Relaxed surfaces of Na4CrO5 (I4)

Miller indices refer to the conventional cell with roughly a = 7.1 Å, c = 5.0 Å. A slab's termination, or an adsorbate's site, needn't be the most stable one. Unless it was free, the lattice is the bulk crystal's, which may come from another functional.

A (130) slab (5 Cr, 20 Na and 25 O atoms), relaxed in r2SCAN:
50
Lattice="4.8514 0 0 2.4257 11.06 0 0 0 24.5959" pbc="T T F"
Na 2.373 6.707 7.144
O 4.543 7.504 7.477
O 4.602 10.291 7.485
O 2.318 4.628 7.619
Na 4.768 4.346 7.661
Na 2.403 2.454 7.762
Na 2.433 11.041 7.842
O 6.762 8.831 7.94
Cr 5.133 8.881 8.13
O 4.666 2.105 8.34
O 4.823 8.883 9.773
Na 2.402 4.5 9.893
O 1.943 2.222 9.999
Cr 5.135 2.211 10.038
O 4.766 3.926 10.007
Na 4.822 6.436 10.023
O 4.806 0.354 10.103
Na 2.467 8.9 10.173
Na 2.471 0.094 10.348
O 2.247 6.678 10.61
O 4.758 2.19 11.794
Na 2.444 2.308 12.249
Na 4.897 4.438 12.224
O 2.399 4.842 12.247
Cr 2.721 6.636 12.298
O 4.393 6.636 12.298
O 2.399 8.43 12.349
Na 2.444 10.964 12.347
Na 4.897 8.834 12.372
O 2.332 0.022 12.802
O 2.247 6.594 13.986
Na 4.896 2.118 14.247
Na 2.467 4.372 14.423
O 2.38 1.858 14.493
Cr 2.71 0.001 14.558
Na 4.822 6.836 14.573
O 4.766 9.346 14.589
O 6.795 11.05 14.597
Na 2.402 8.772 14.703
O 4.823 4.389 14.823
O 2.24 0.107 16.256
Cr 5.133 4.391 16.466
O 1.911 4.441 16.656
Na 2.433 2.231 16.754
Na 2.403 10.818 16.834
Na 4.768 8.926 16.935
O 2.318 8.644 16.977
O 4.602 2.981 17.111
O 4.543 5.768 17.119
Na 2.373 6.565 17.452
